Relaxed surfaces of La3AlBr3 (Pm-3m)

Miller indices refer to the conventional cell with roughly a = 6.2 Å. A slab's termination, or an adsorbate's site, needn't be the most stable one. Unless it was free, the lattice is the bulk crystal's, which may come from another functional.

A (100) slab (2 Al, 6 Br and 6 La atoms), relaxed in r2SCAN+rVV10 with the first 7 atoms held:
14
Lattice="6.1441 0 0 0 6.1441 0 0 0 24.8561" pbc="T T F"
Br 3.072 0 10.892
Br 0 3.072 10.892
La 3.072 3.072 10.892
Br 0 0 13.964
La 3.072 0 13.964
La 0 3.072 13.964
Al 3.072 3.072 13.964
Br 0 0 7.678
Al 3.072 3.072 7.746
La 3.072 0 7.908
La 0 3.072 7.908
La 3.072 3.072 16.854
Br 3.072 0 17.07
Br 0 3.072 17.07

A (100) slab (2 Al, 6 Br and 6 La atoms), relaxed in r2SCAN+rVV10 with the first 7 atoms held:
14
Lattice="6.1441 0 0 0 6.1441 0 0 0 24.8561" pbc="T T F"
Br 0 0 6.428
Al 3.072 3.072 6.496
La 3.072 0 6.658
La 0 3.072 6.658
Br 3.072 0 9.642
Br 0 3.072 9.642
La 3.072 3.072 9.642
Br 0 0 12.611
La 3.072 0 12.745
La 0 3.072 12.745
Al 3.072 3.072 12.711
La 3.072 3.072 15.608
Br 3.072 0 15.842
Br 0 3.072 15.842

A (100) slab with H added as an adsorbate (2 Al, 6 Br, 1 H and 6 La atoms), relaxed in r2SCAN+rVV10 with the first 7 atoms held:
15
Lattice="6.1441 0 0 0 6.1441 0 0 0 24.8561" pbc="T T F"
Br 0 0 6.428
Al 3.072 3.072 6.496
La 3.072 0 6.658
La 0 3.072 6.658
Br 3.072 0 9.642
Br 0 3.072 9.642
La 3.072 3.072 9.642
Br 0.051 6.093 12.415
Al 3.019 3.125 12.639
La 3.126 0.018 12.771
La 6.126 3.018 12.771
H 4.125 2.019 13.778
La 3.166 2.978 15.58
Br 0.09 3.191 15.879
Br 2.953 6.054 15.879

A (100) slab with H added as an adsorbate (2 Al, 6 Br, 1 H and 6 La atoms), relaxed in r2SCAN+rVV10 with the first 7 atoms held:
15
Lattice="6.1441 0 0 0 6.1441 0 0 0 24.8561" pbc="T T F"
Br 3.072 0 6.536
Br 0 3.072 6.536
La 3.072 3.072 6.752
Br 0 0 9.642
La 3.072 0 9.642
La 0 3.072 9.642
Al 3.072 3.072 9.642
Br 6.13 3.072 12.711
Br 3.072 6.13 12.711
La 3.053 3.053 12.763
Br 6.094 6.094 15.576
La 3.012 0.077 15.698
La 0.077 3.012 15.698
Al 3.152 3.152 15.941
H 2.02 2.02 16.703
